Relaxed structures from a DFT study of interstitial O in B4C (Cm)

They can include metastable forms and reference structures, such as a clean host or a free molecule. Learned potentials proposed many of the starting structures, and made any amorphous part.

A periodic cell (B252C63O), relaxed in r2SCAN:
316
Lattice="1.4589 0 13.2618 -10.6971 -8.391 -4.4211 10.6971 -8.391 4.4211" pbc="T T T"
B -8.695 -9.122 -3.17
B -8.408 -7.418 -3.088
B -5.317 -9.808 -2.172
B -5.392 -7.04 -2.152
B -4.445 -11.226 -1.635
B -8.959 -8.359 -1.64
B -4.508 -5.611 -1.633
B -6.232 -11.269 -1.528
B -6.306 -5.609 -1.523
C -5.254 -8.432 -1.338
B -6.604 -8.4 -0.872
B -2.211 -5.59 -0.851
B -2.194 -11.192 -0.843
C -7.953 -8.395 -0.389
C -3.53 -11.194 -0.33
C -3.553 -5.597 -0.347
C -2.651 -13.979 -0.018
B -0.005 -11.171 -0.003
B -4.377 -8.402 -0.009
C -2.641 -8.391 -0.029
C -2.657 -2.79 -0.022
B 0.776 -15.281 0.513
B 0.859 -12.599 0.521
B -3.51 -12.548 0.532
B -7.877 -9.753 0.495
B -3.499 -9.829 0.524
B 0.873 -9.737 0.519
B -7.888 -7.037 0.504
B -3.506 -6.957 0.517
B 0.875 -7.012 0.518
B -3.505 -4.235 0.522
B 0.895 -4.104 0.509
B 0.559 -1.402 0.527
B 2.374 -12.086 1.341
B -6.369 -10.288 1.327
B 2.379 -10.285 1.34
B -1.994 -9.281 1.342
B -1.994 -7.479 1.342
B -6.376 -6.509 1.33
B 2.385 -6.493 1.334
B 2.419 -4.7 1.318
B -1.998 -3.681 1.344
B -0.654 -15.807 1.446
B -2.037 -14.849 1.361
B -2.012 -13.066 1.357
B -0.582 -12.078 1.433
B -0.573 -10.262 1.427
B -4.945 -9.304 1.427
B -4.951 -7.49 1.422
B -0.567 -6.481 1.426
B -0.556 -4.657 1.424
B -2.067 -1.877 1.357
B -0.733 -0.821 1.458
B 0.875 -15.312 2.277
B -3.452 -12.552 2.281
B 0.933 -12.591 2.27
B 5.315 -12.579 2.269
B -7.807 -9.765 2.254
B -3.43 -9.811 2.273
B 0.946 -9.751 2.267
B 5.317 -9.831 2.271
B -7.812 -7.028 2.261
B -3.438 -6.969 2.269
B 0.947 -7 2.267
B 5.326 -6.994 2.27
B 5.415 -4.294 2.267
B -3.435 -4.223 2.272
B 0.967 -4.148 2.255
B 0.773 -1.361 2.28
B -2.584 -13.972 2.802
B 1.816 -11.179 2.786
B -2.557 -8.386 2.788
B 6.187 -8.408 2.792
B 1.833 -5.58 2.779
B -2.577 -2.794 2.794
B 0.018 -11.17 2.895
B -4.355 -8.396 2.906
B 4.394 -8.404 2.898
B 0.033 -5.575 2.896
C 1.051 -13.952 3.109
C -3.31 -11.179 3.106
C 5.44 -11.206 3.095
C -7.676 -8.4 3.092
C 1.073 -8.376 3.092
C -3.307 -5.596 3.097
C 5.478 -5.636 3.109
C 1.058 -2.76 3.068
B 8.413 -8.389 3.549
B -0.291 -13.971 3.583
B -4.653 -11.186 3.585
B 4.099 -11.192 3.572
B -9.018 -8.402 3.574
B -0.27 -8.383 3.571
B -4.648 -5.602 3.575
B 4.126 -5.612 3.569
B -0.28 -2.794 3.565
C -1.628 -13.987 4.084
C -5.994 -11.192 4.079
C 2.762 -11.187 4.079
C -1.608 -8.391 4.078
C 7.102 -8.394 4.107
C -5.988 -5.608 4.079
C 2.784 -5.594 4.069
C -1.617 -2.795 4.08
B 1.94 -13.984 4.413
C 3.672 -13.993 4.386
B -2.433 -11.187 4.423
C -0.696 -11.182 4.384
B 6.304 -11.199 4.42
B -6.807 -8.406 4.422
C -5.079 -8.404 4.408
B 1.942 -8.385 4.413
C 3.675 -8.393 4.392
B 10.54 -8.319 4.418
B -2.437 -5.598 4.418
C -0.7 -5.588 4.391
B 6.322 -5.604 4.434
B 1.939 -2.785 4.391
C 3.687 -2.816 4.37
B -1.553 -12.622 4.936
B 2.82 -12.553 4.938
B -1.56 -9.751 4.942
B 2.81 -9.825 4.94
B -5.936 -6.968 4.949
B -1.559 -7.031 4.941
B 2.819 -6.953 4.939
B -1.567 -4.158 4.943
B 2.813 -4.233 4.927
B -5.945 -9.847 4.966
B 7.146 -9.756 4.953
B 7.175 -7.029 4.961
B -0.032 -12.087 5.741
B -0.041 -10.284 5.747
B -0.061 -15.881 5.761
B 1.368 -14.899 5.843
B 1.381 -13.08 5.844
B 4.326 -13.1 5.756
B -4.438 -9.311 5.792
B 1.371 -9.294 5.843
B 4.313 -9.295 5.762
B -7.385 -7.494 5.846
B -4.434 -7.507 5.78
B 1.373 -7.478 5.846
B 4.322 -7.492 5.764
B -0.049 -6.492 5.76
B -0.054 -4.691 5.758
B 1.369 -3.701 5.833
B 4.32 -3.697 5.753
B 1.373 -1.883 5.833
B -0.056 -0.898 5.755
B -2.989 -12.105 5.855
B 5.742 -12.11 5.852
B -2.997 -10.288 5.866
B 5.719 -10.296 5.856
B -7.387 -9.315 5.857
B -3.006 -6.513 5.855
B 5.736 -6.497 5.863
B -3.008 -4.693 5.853
B 5.737 -4.681 5.852
B -1.452 -12.617 6.672
B 2.896 -12.57 6.686
B -5.878 -9.853 6.739
B -1.469 -9.77 6.688
B 2.882 -9.814 6.689
B 7.217 -9.769 6.706
B -5.876 -6.982 6.702
B -1.482 -7.021 6.691
B 2.887 -6.965 6.69
B 7.244 -7.008 6.707
B -1.491 -4.175 6.692
B 2.884 -4.218 6.681
B 3.765 -13.999 7.203
B -0.574 -11.191 7.188
B -5.014 -8.414 7.234
B 3.757 -8.393 7.208
B -0.609 -5.594 7.21
B 3.761 -2.796 7.201
B 1.972 -13.992 7.315
B -2.341 -11.213 7.308
B 6.326 -11.2 7.328
B -6.844 -8.387 7.327
B 1.964 -8.388 7.318
B 10.636 -8.342 7.34
B -2.409 -5.604 7.323
B 6.325 -5.586 7.331
B 1.964 -2.796 7.311
C -1.322 -13.98 7.505
C 3.028 -11.194 7.509
C -1.354 -8.396 7.519
C 7.374 -8.387 7.528
C -5.751 -5.604 7.521
C 3.017 -5.589 7.515
C -1.359 -2.801 7.518
C -5.716 -11.242 7.578
B 1.69 -11.19 7.991
B -2.702 -8.405 7.983
B 6.033 -8.386 8.005
B 1.678 -5.59 8.001
C 0.354 -11.188 8.495
C -4.036 -8.436 8.509
C 4.696 -8.395 8.504
C 0.338 -5.593 8.502
B -4.647 -11.32 8.747
B -0.469 -13.985 8.832
C 1.259 -13.992 8.809
C -2.997 -11.257 8.798
B 3.888 -11.194 8.838
C 5.616 -11.2 8.818
B -0.481 -8.392 8.84
C 1.25 -8.387 8.812
C 9.964 -8.371 8.827
C -7.692 -8.271 8.78
B -4.872 -5.612 8.836
C -3.138 -5.615 8.813
B 3.886 -5.588 8.844
C 5.615 -5.593 8.821
B -0.488 -2.805 8.84
C 1.246 -2.797 8.812
B 8.242 -8.39 8.851
B -3.852 -9.833 9.326
B 0.392 -15.424 9.357
B -3.857 -12.73 9.353
B 0.406 -12.552 9.354
B 4.757 -12.634 9.364
B 0.405 -9.825 9.359
B 4.76 -9.758 9.364
B 9.127 -9.826 9.366
B -4.002 -7.062 9.366
B 0.386 -6.953 9.364
B 4.753 -7.031 9.365
B 9.115 -6.951 9.376
B -3.994 -4.176 9.361
B 0.394 -4.232 9.37
B 4.763 -4.157 9.378
B 0.382 -1.367 9.362
O -6.391 -10.12 9.642
B 1.899 -14.891 10.181
B 1.906 -13.091 10.175
B -2.396 -12.127 10.181
B 6.266 -12.098 10.185
B -5.171 -10.532 10.199
B -2.398 -10.324 10.184
B 6.268 -10.297 10.186
B 1.908 -9.284 10.182
B 1.898 -7.484 10.182
B -2.489 -6.514 10.183
B 6.262 -6.497 10.182
B -2.483 -4.709 10.184
B 6.269 -4.694 10.195
B 1.908 -3.694 10.194
B 1.895 -1.897 10.184
B -1.052 -14.891 10.261
B -1.013 -13.087 10.272
B 3.318 -12.101 10.271
B 3.32 -10.283 10.271
B -1.023 -9.306 10.277
B 7.688 -9.305 10.281
B -1.056 -7.489 10.274
B 7.681 -7.485 10.285
B -5.458 -6.513 10.264
B 3.317 -6.497 10.274
B 3.324 -4.679 10.284
B -1.053 -3.714 10.277
B -1.057 -1.904 10.273
B 0.448 -15.397 11.098
B 0.477 -12.562 11.104
B 4.828 -12.618 11.114
B 0.48 -9.809 11.11
B 4.834 -9.772 11.112
B 9.211 -9.818 11.113
B 0.462 -6.964 11.114
B 4.83 -7.019 11.112
B 9.21 -6.973 11.118
B 0.471 -4.209 11.122
B 4.827 -4.162 11.138
B 0.456 -1.376 11.107
B 1.335 -13.978 11.617
B 5.707 -11.197 11.631
B 1.344 -8.384 11.628
B 10.087 -8.396 11.629
B 5.711 -5.605 11.628
B 1.382 -2.784 11.642
B -0.457 -13.983 11.741
B 3.91 -11.19 11.743
B -0.452 -8.392 11.744
B 3.916 -5.587 11.742
B 8.289 -8.401 11.751
B -0.45 -2.792 11.75
C 0.6 -11.185 11.928
C 4.968 -8.399 11.936
C 0.593 -5.588 11.941
B 3.602 -13.971 12.416
B 7.996 -11.2 12.415
B 3.626 -8.378 12.412
B 8.03 -5.648 12.378
C 2.258 -13.943 12.916
C 6.657 -11.206 12.922
C 2.288 -8.375 12.92
C 11.036 -8.396 12.918
C 6.699 -5.666 12.889
C 2.299 -2.705 12.944
B 3.802 -2.521 12.864
C 3.187 -11.179 13.235
C 7.573 -8.418 13.242
C 3.198 -5.577 13.226
B 5.835 -8.41 13.258
B 1.472 -5.567 13.255
B 6.707 -9.846 13.787
B 6.721 -6.991 13.779
B 8.219 -9.311 14.611
B 8.224 -7.508 14.607
B 5.255 -13.087 14.69
B 5.262 -9.309 14.691
B 5.266 -7.491 14.687
B 5.415 -3.856 14.667
C 11.205 -8.373 16.325

A periodic cell (B96C24O), relaxed in r2SCAN with forces of up to 0.23 eV/Å left:
121
Lattice="-4.8622 0 8.8409 -8.7521 -5.594 -0.0004 8.7521 -5.594 0.0004" pbc="T T T"
B -0.02 -5.587 0.008
B 0.913 -9.713 0.51
B -3.461 -6.998 0.505
B 0.866 -7.013 0.523
B 5.2 -6.982 0.539
B -3.594 -4.319 0.517
B 5.27 -4.264 0.517
B 0.85 -4.137 0.537
B 1.064 -1.372 0.5
B -1.967 -9.325 1.347
B -1.965 -7.526 1.34
B 2.359 -6.476 1.335
B -6.21 -6.426 1.321
B -6.336 -4.652 1.294
B 2.366 -4.675 1.341
B -0.491 -10.245 1.449
B -4.878 -7.495 1.412
B 3.744 -7.499 1.418
B -0.565 -6.507 1.445
B -2.151 -3.884 1.381
B -4.996 -3.701 1.403
B 3.816 -3.717 1.419
B -2.261 -2.168 1.415
B -0.61 -4.703 1.456
B -0.198 -0.756 1.504
O -0.978 -1.861 1.853
B 1.033 -9.708 2.274
B -3.397 -7.016 2.262
B 0.952 -6.989 2.278
B 5.208 -7.038 2.303
B -7.525 -6.949 2.269
B -3.575 -4.312 2.285
B 5.33 -4.258 2.262
B 0.928 -4.121 2.283
B -2.537 -8.427 2.786
B 1.817 -5.564 2.792
B -6.78 -5.516 2.782
B -4.34 -8.419 2.892
B 0.028 -5.582 2.918
B -8.547 -5.508 2.937
B -4.47 -2.851 2.92
B -2.755 -2.931 2.881
C 1.103 -8.351 3.108
C -3.3 -5.673 3.103
C 5.452 -5.645 3.081
C 1.034 -2.71 3.075
B -0.463 -2.601 3.111
B -0.249 -8.375 3.563
B -4.607 -5.624 3.638
B 4.116 -5.608 3.587
C -1.632 -2.862 4.015
C -1.585 -8.403 4.072
C -5.938 -5.57 4.131
C 2.771 -5.597 4.082
C -5.093 -8.396 4.376
C -9.39 -5.609 4.37
B -2.418 -5.611 4.417
C -0.691 -5.599 4.401
C -5.123 -2.806 4.421
B 1.88 -2.797 4.403
B -2.398 -0.032 4.383
B 1.926 -8.382 4.456
B -1.529 -9.774 4.914
B -5.945 -6.965 4.943
B -1.554 -7.044 4.943
B -1.539 -4.159 4.92
B 2.812 -4.228 4.931
B -1.543 -1.492 4.886
B 2.804 -6.949 4.968
B -5.937 -4.223 4.981
B -4.418 -9.3 5.745
B -8.794 -6.526 5.738
B -2.982 -10.293 5.809
B -4.427 -7.504 5.751
B -3.002 -6.51 5.849
B -0.056 -6.504 5.776
B -8.784 -4.719 5.755
B -2.995 -4.69 5.841
B -0.048 -4.705 5.764
B -4.424 -3.693 5.786
B 1.372 -3.717 5.85
B -4.429 -1.897 5.767
B -2.985 -0.924 5.819
B -7.378 -7.496 5.851
B 1.365 -7.482 5.885
B -7.381 -3.708 5.878
B -1.47 -9.783 6.657
B -5.859 -6.978 6.688
B -1.491 -7.028 6.69
B 2.888 -6.97 6.72
B -5.856 -4.219 6.717
B -1.485 -4.181 6.683
B 2.902 -4.228 6.686
B -1.48 -1.45 6.652
B -4.978 -8.396 7.199
B -9.36 -5.628 7.173
B -0.617 -5.607 7.214
B -4.978 -2.784 7.236
B -6.768 -8.409 7.316
B -11.129 -5.592 7.277
B -2.416 -5.598 7.323
B -6.786 -2.82 7.355
C -1.36 -8.417 7.491
C -5.744 -5.604 7.524
C 3.046 -5.594 7.547
C -1.342 -2.807 7.509
B -2.7 -8.377 7.972
B -7.095 -5.617 7.977
B 1.689 -5.611 7.986
B -2.682 -2.812 7.993
C -4.032 -8.363 8.491
C -8.438 -5.646 8.475
C 0.35 -5.633 8.503
C -4.013 -2.765 8.524
C -7.476 -8.424 8.806
B -13.535 -5.574 8.831
C -11.798 -5.556 8.776
C -3.15 -5.578 8.814
C -7.563 -2.887 8.828
B -9.268 -2.833 8.822
B -0.46 -2.825 8.825

A periodic cell (B96C24O), relaxed in HSE06:
121
Lattice="-4.8622 0 8.8409 -8.7521 -5.594 -0.0004 8.7521 -5.594 0.0004" pbc="T T T"
B 8.612 -5.531 0.001
B -4.392 -2.833 0.002
B 0.788 -9.699 0.518
B -3.378 -7.035 0.49
B 0.872 -7.003 0.515
B 5.216 -7.002 0.533
B -3.511 -4.271 0.534
B 5.364 -4.337 0.522
B 0.888 -4.111 0.514
B 0.572 -1.409 0.53
O -5.91 -7.337 0.802
B 2.376 -6.499 1.335
B -6.746 -6.341 1.26
B 2.41 -4.706 1.319
B -6.456 -4.643 1.336
B -1.956 -9.297 1.361
B -4.694 -7.735 1.359
B -1.932 -7.512 1.353
B 3.781 -7.512 1.435
B -0.545 -6.485 1.44
B -0.557 -4.67 1.43
B 3.944 -3.852 1.413
B -4.972 -3.731 1.432
B -2.008 -3.71 1.357
B -2.062 -1.909 1.365
B -0.606 -10.24 1.465
B -0.721 -0.839 1.465
B 0.896 -9.731 2.286
B -3.391 -7.007 2.257
B 0.953 -6.999 2.269
B -3.449 -4.251 2.278
B 5.395 -4.293 2.278
B 0.963 -4.154 2.26
B -3.47 -1.413 2.291
B 0.779 -1.374 2.286
B -2.526 -8.423 2.8
B -7.002 -5.574 2.789
B 1.835 -5.585 2.78
B -2.581 -2.822 2.807
B -4.304 -8.469 2.895
B -8.797 -5.564 2.941
B 0.039 -5.582 2.905
B -4.378 -2.828 2.915
C 1.067 -8.363 3.105
C -3.307 -5.637 3.092
C 5.474 -5.641 3.121
C 1.056 -2.769 3.073
B -0.27 -8.389 3.592
B -4.652 -5.598 3.572
B 4.123 -5.619 3.583
B -0.283 -2.805 3.574
C -6.006 -5.596 4.046
C -1.605 -8.415 4.104
C 2.776 -5.603 4.074
C -1.62 -2.809 4.091
C -5.073 -8.407 4.367
C -9.476 -5.595 4.439
B -2.423 -5.61 4.418
C -0.695 -5.599 4.398
B -6.817 -2.803 4.428
C -5.092 -2.812 4.404
B 1.936 -2.786 4.396
B -2.429 -0.035 4.45
B -5.937 -6.957 4.919
B -1.554 -7.041 4.946
B 2.811 -6.966 4.947
B -5.942 -4.239 4.945
B 2.816 -4.231 4.917
B -1.57 -9.772 4.973
B -1.559 -4.17 4.957
B -1.569 -1.466 4.984
B -4.426 -9.296 5.74
B -4.421 -7.494 5.731
B -7.376 -7.483 5.847
B -8.823 -6.513 5.799
B -2.997 -6.509 5.843
B -0.054 -6.504 5.768
B -8.822 -4.712 5.798
B -0.059 -4.701 5.773
B -4.426 -3.711 5.77
B 1.375 -3.7 5.833
B -4.431 -1.915 5.766
B -3.015 -10.3 5.854
B 1.372 -7.495 5.86
B -3.001 -4.695 5.85
B -7.385 -3.714 5.868
B -3.012 -0.935 5.873
B -1.512 -9.786 6.719
B -5.852 -6.965 6.67
B -1.492 -7.028 6.692
B 2.894 -6.978 6.692
B -5.858 -4.22 6.699
B -1.504 -4.17 6.716
B 2.894 -4.213 6.652
B -1.504 -1.469 6.75
B -4.972 -8.382 7.172
B -9.394 -5.621 7.245
B -0.625 -5.61 7.211
B -4.943 -2.797 7.224
B -6.734 -8.407 7.296
B -11.222 -5.6 7.341
B -2.414 -5.595 7.318
B -6.772 -2.807 7.339
C -1.372 -8.404 7.526
C -5.729 -5.601 7.515
C 2.976 -5.571 7.473
C -1.347 -2.861 7.581
B 1.637 -5.652 7.93
B -2.718 -8.377 7.996
B -7.079 -5.606 7.98
C -4.065 -8.356 8.49
C 0.334 -5.673 8.496
C -8.412 -5.64 8.515
C -4.024 -2.715 8.524
B -2.519 -2.527 8.454
C -7.391 -8.453 8.8
B -4.853 -5.57 8.837
C -3.132 -5.58 8.806
C -12.063 -5.488 8.793
B -0.281 -2.931 8.752
C -7.522 -2.825 8.831

A periodic cell (B96C24O, charge -2), relaxed in HSE06:
121
Lattice="-4.8622 0 8.8409 -8.7521 -5.594 -0.0004 8.7521 -5.594 0.0004" pbc="T T T"
B -4.361 -8.378 0.001
B -8.748 -5.597 0.017
B 0.865 -9.743 0.548
B -3.483 -6.954 0.532
B 0.92 -7.023 0.474
B 5.25 -6.949 0.48
B -3.497 -4.229 0.513
B 0.873 -4.151 0.526
B 5.251 -4.232 0.501
B 0.873 -1.438 0.539
B -1.999 -9.304 1.347
B 2.404 -6.48 1.3
B 2.377 -4.677 1.331
B -1.997 -3.69 1.342
B -2.001 -1.889 1.318
B -0.575 -10.282 1.44
B -4.941 -7.472 1.43
B -1.975 -7.509 1.351
B 3.809 -7.472 1.383
B -6.383 -6.484 1.358
B -0.525 -6.523 1.359
B -6.398 -4.677 1.365
B -0.561 -4.697 1.422
B -4.954 -3.699 1.412
B 3.808 -3.693 1.419
B -0.569 -0.909 1.44
B 1.016 -7.045 2.192
B 5.295 -6.948 2.225
B 0.891 -9.725 2.323
B -3.426 -6.972 2.274
B -3.436 -4.21 2.256
B 0.948 -4.159 2.277
B 5.309 -4.222 2.257
B 0.936 -1.435 2.298
B -2.557 -8.418 2.804
B 0.047 -5.7 2.813
B -6.949 -5.581 2.796
B 1.827 -5.595 2.76
B -2.594 -2.743 2.752
B -4.352 -8.388 2.894
B -8.741 -5.594 2.912
B -4.373 -2.782 2.862
C 0.946 -8.336 3.115
C -3.295 -5.592 3.083
C 5.431 -5.595 3.09
C 1.026 -2.78 3.129
B -4.631 -5.603 3.575
B 4.091 -5.593 3.575
B -0.417 -7.855 3.701
B -0.28 -3.047 3.82
C -1.741 -2.667 4.03
C -1.697 -8.529 4.121
C -0.642 -6.306 4.129
C -5.977 -5.592 4.077
C 2.754 -5.585 4.09
B -6.792 -8.388 4.426
C -5.068 -8.386 4.399
B 1.892 -8.375 4.392
B -2.337 -5.656 4.363
C -9.46 -5.605 4.404
B 6.295 -5.603 4.433
C -5.097 -2.783 4.366
O -0.312 -4.163 4.658
B -1.565 -9.817 4.93
B -1.711 -7.206 4.94
B -5.922 -6.952 4.949
B 2.804 -6.963 4.938
B -5.938 -4.217 4.916
B -1.749 -3.963 4.918
B -1.587 -1.407 4.928
B 2.842 -4.219 4.967
B -0.031 -6.497 5.688
B -4.417 -3.695 5.723
B -4.388 -9.275 5.767
B -4.411 -7.479 5.771
B -8.81 -6.512 5.766
B -8.803 -4.715 5.755
B -2.965 -4.706 5.814
B -7.376 -3.712 5.839
B -4.429 -1.898 5.752
B -2.99 -10.288 5.864
B -7.344 -7.474 5.877
B 1.37 -7.501 5.868
B -3.009 -6.498 5.858
B 0.14 -4.583 5.937
B -3.009 -0.9 5.87
B 1.513 -3.658 6.002
B -5.771 -9.793 6.722
B -1.477 -9.779 6.684
B -5.831 -6.95 6.7
B -1.491 -7.024 6.671
B 2.897 -6.971 6.686
B -5.847 -4.213 6.663
B -1.495 -1.415 6.694
B -1.55 -4.141 6.753
B -0.61 -5.577 7.132
B -4.925 -8.368 7.216
B -9.362 -5.601 7.21
B -4.976 -2.8 7.195
B -11.162 -5.591 7.338
B -2.402 -5.586 7.316
B -6.771 -2.806 7.311
B -6.703 -8.356 7.372
C -1.328 -8.4 7.498
C -5.711 -5.571 7.499
C 3.043 -5.591 7.522
C -1.36 -2.752 7.556
B 1.677 -5.583 7.94
B -2.663 -8.397 7.975
B -7.058 -5.583 7.975
B -2.695 -2.82 8.021
C -3.992 -8.399 8.498
C -8.396 -5.597 8.495
C 0.335 -5.588 8.451
C -4.046 -2.793 8.498
C -7.485 -8.386 8.831
C -11.887 -5.586 8.836
B -4.843 -5.588 8.816
C -3.119 -5.589 8.792
B -9.225 -2.801 8.814
C -7.498 -2.797 8.802

A periodic cell (B96C24O, charge -1, net moment 1 μB), relaxed in HSE06:
121
Lattice="-4.8622 0 8.8409 -8.7521 -5.594 -0.0004 8.7521 -5.594 0.0004" pbc="T T T"
B -8.743 -5.601 0.019
B 0.867 -9.747 0.549
B -3.484 -6.956 0.522
B 0.904 -7.028 0.489
B 5.242 -6.953 0.472
B -3.51 -4.234 0.504
B 0.864 -4.15 0.534
B 5.253 -4.236 0.504
B 0.871 -1.441 0.543
B -1.998 -9.307 1.344
B -1.979 -7.511 1.342
B 2.394 -6.48 1.304
B 2.371 -4.679 1.343
B -2.01 -3.69 1.328
B -2.009 -1.889 1.301
B -0.572 -10.283 1.44
B -4.94 -7.473 1.425
B 3.798 -7.47 1.376
B -6.384 -6.493 1.357
B -0.541 -6.52 1.371
B -6.396 -4.686 1.36
B -0.576 -4.693 1.425
B -4.964 -3.7 1.407
B 3.804 -3.693 1.421
B -0.574 -0.911 1.439
B 1.009 -7.042 2.206
B 5.285 -6.941 2.209
B -3.448 -4.208 2.245
B 0.898 -9.731 2.32
B -3.422 -6.97 2.265
B 0.932 -4.158 2.299
B 5.311 -4.221 2.256
B 0.932 -1.441 2.301
B -2.617 -2.736 2.718
B -2.555 -8.414 2.794
B 0.039 -5.696 2.825
B -6.946 -5.588 2.796
B 1.826 -5.596 2.769
B -4.345 -8.385 2.89
B -8.738 -5.596 2.909
B -4.382 -2.777 2.852
C 0.955 -8.34 3.119
C -3.291 -5.588 3.083
C 5.437 -5.594 3.08
C 1.019 -2.783 3.149
B -4.632 -5.596 3.569
B 4.098 -5.6 3.566
B -0.392 -7.869 3.693
B -0.287 -3.017 3.849
C -1.769 -2.665 3.981
C -1.68 -8.513 4.107
C -5.976 -5.595 4.076
C 2.765 -5.59 4.086
C -0.666 -6.211 4.176
B -6.78 -8.399 4.43
C -5.062 -8.389 4.39
B 1.899 -8.373 4.394
C -9.459 -5.61 4.393
B -2.33 -5.65 4.358
B 6.298 -5.602 4.421
C -5.099 -2.785 4.361
B -1.553 -9.814 4.92
B -1.697 -7.193 4.931
B -5.917 -6.955 4.945
B 2.81 -6.961 4.937
B -5.942 -4.22 4.915
O -0.377 -4.012 4.851
B -1.817 -3.92 4.89
B -1.595 -1.412 4.912
B 2.875 -4.226 4.964
B -0.039 -6.506 5.686
B -8.796 -4.726 5.746
B -4.429 -3.696 5.721
B -4.428 -1.899 5.745
B -4.363 -9.271 5.763
B -4.404 -7.477 5.76
B -8.806 -6.53 5.754
B -2.975 -4.69 5.834
B -7.378 -3.71 5.838
B -2.977 -10.286 5.856
B -7.333 -7.488 5.876
B 1.378 -7.494 5.865
B -3.01 -6.489 5.852
B 0.228 -4.644 5.941
B -3.013 -0.898 5.861
B 1.569 -3.688 5.996
B -5.732 -9.798 6.724
B -5.824 -6.955 6.698
B -1.483 -7.025 6.677
B 2.902 -6.969 6.686
B -10.22 -4.191 6.674
B -5.851 -4.215 6.664
B -1.502 -1.425 6.678
B -1.587 -4.166 6.809
B -4.905 -8.366 7.214
B -9.359 -5.614 7.201
B -0.616 -5.573 7.161
B -4.974 -2.8 7.193
B -11.158 -5.593 7.334
B -2.419 -5.621 7.33
B -6.772 -2.804 7.309
B -6.689 -8.366 7.37
C -1.334 -8.403 7.485
C -5.713 -5.575 7.499
C 3.054 -5.592 7.523
C -1.348 -2.781 7.529
B -2.661 -8.411 7.992
B -7.061 -5.586 7.971
B 1.694 -5.585 7.961
B -2.693 -2.792 8.017
C -3.991 -8.397 8.509
C -8.4 -5.601 8.487
C 0.343 -5.591 8.454
C -4.04 -2.796 8.499
B -9.22 -8.384 8.839
C -7.482 -8.394 8.824
B -0.483 -8.397 8.808
C -11.887 -5.592 8.834
B -4.855 -5.588 8.823
C -3.135 -5.597 8.805
C -7.508 -2.801 8.791

A periodic cell (B96C24O), relaxed in DD-RSH-CAM:
121
Lattice="-4.8622 0 8.8409 -8.7521 -5.594 -0.0004 8.7521 -5.594 0.0004" pbc="T T T"
B 8.613 -5.532 0.001
B -4.391 -2.833 0.001
B 0.79 -9.699 0.517
B -3.382 -7.033 0.49
B 0.872 -7.006 0.515
B 5.216 -7 0.532
B -3.51 -4.272 0.533
B 5.363 -4.338 0.522
B 0.887 -4.11 0.514
B 0.572 -1.411 0.53
O -5.911 -7.337 0.799
B 2.376 -6.5 1.335
B -6.74 -6.347 1.257
B 2.409 -4.706 1.318
B -6.453 -4.646 1.335
B -1.956 -9.296 1.361
B -4.703 -7.731 1.355
B -1.934 -7.511 1.353
B 3.78 -7.512 1.435
B -0.547 -6.486 1.44
B -0.558 -4.67 1.43
B 3.942 -3.852 1.411
B -4.971 -3.733 1.431
B -2.007 -3.71 1.357
B -2.062 -1.909 1.365
B -0.606 -10.239 1.465
B -0.721 -0.84 1.465
B 0.898 -9.731 2.287
B -3.396 -7.004 2.256
B 0.953 -7.001 2.27
B 5.282 -7.005 2.292
B -3.447 -4.252 2.278
B 5.394 -4.293 2.278
B 0.963 -4.154 2.261
B 0.782 -1.377 2.285
B -2.529 -8.422 2.801
B -6.998 -5.577 2.789
B 1.835 -5.585 2.782
B -2.581 -2.822 2.809
B -4.309 -8.467 2.894
B -8.795 -5.566 2.943
B 0.037 -5.583 2.907
B -4.379 -2.828 2.917
C 1.068 -8.364 3.105
C -3.305 -5.636 3.093
C 5.475 -5.64 3.12
C 1.057 -2.77 3.073
B -0.27 -8.39 3.591
B -4.651 -5.597 3.573
B 4.123 -5.617 3.583
B -0.282 -2.806 3.574
C -6.006 -5.596 4.046
C -1.607 -8.415 4.102
C 2.776 -5.603 4.074
C -1.62 -2.809 4.091
C -5.074 -8.406 4.366
C -9.475 -5.595 4.437
B -2.422 -5.61 4.416
C -0.694 -5.597 4.398
B -6.816 -2.803 4.427
C -5.092 -2.811 4.403
B 1.936 -2.786 4.395
B -2.428 -0.035 4.448
B -5.938 -6.955 4.919
B -1.554 -7.043 4.945
B 2.81 -6.964 4.947
B -5.942 -4.24 4.945
B 2.815 -4.233 4.916
B -1.571 -9.77 4.972
B -1.56 -4.168 4.957
B -1.569 -1.468 4.983
B -4.426 -9.296 5.739
B -4.421 -7.493 5.73
B -7.377 -7.482 5.847
B -8.822 -6.513 5.798
B -2.998 -6.51 5.842
B -0.054 -6.504 5.768
B -8.821 -4.711 5.797
B -0.06 -4.699 5.775
B -4.426 -3.711 5.769
B 1.374 -3.7 5.833
B -4.43 -1.914 5.765
B -3.016 -10.299 5.853
B 1.372 -7.494 5.861
B -3.002 -4.694 5.85
B -7.385 -3.714 5.868
B -3.012 -0.935 5.872
B -1.511 -9.784 6.719
B -5.851 -6.964 6.671
B -1.492 -7.03 6.692
B 2.896 -6.976 6.693
B -5.856 -4.221 6.7
B -1.505 -4.168 6.719
B 2.894 -4.214 6.653
B -1.503 -1.47 6.75
B -4.972 -8.383 7.174
B -9.394 -5.621 7.246
B -0.625 -5.609 7.214
B -4.939 -2.797 7.226
B -6.735 -8.408 7.299
B -11.223 -5.6 7.342
B -2.416 -5.596 7.32
B -6.771 -2.807 7.342
C -1.371 -8.404 7.525
C -5.728 -5.601 7.516
C 2.978 -5.571 7.473
C -1.348 -2.86 7.583
B 1.638 -5.652 7.929
B -2.717 -8.378 7.996
B -7.079 -5.605 7.98
C -4.065 -8.358 8.49
C 0.334 -5.673 8.496
C -8.413 -5.64 8.513
C -4.021 -2.715 8.524
B -2.517 -2.524 8.459
C -7.392 -8.452 8.799
B -4.853 -5.571 8.835
C -3.132 -5.581 8.805
C -12.061 -5.491 8.792
B -0.282 -2.93 8.75
C -7.521 -2.824 8.83
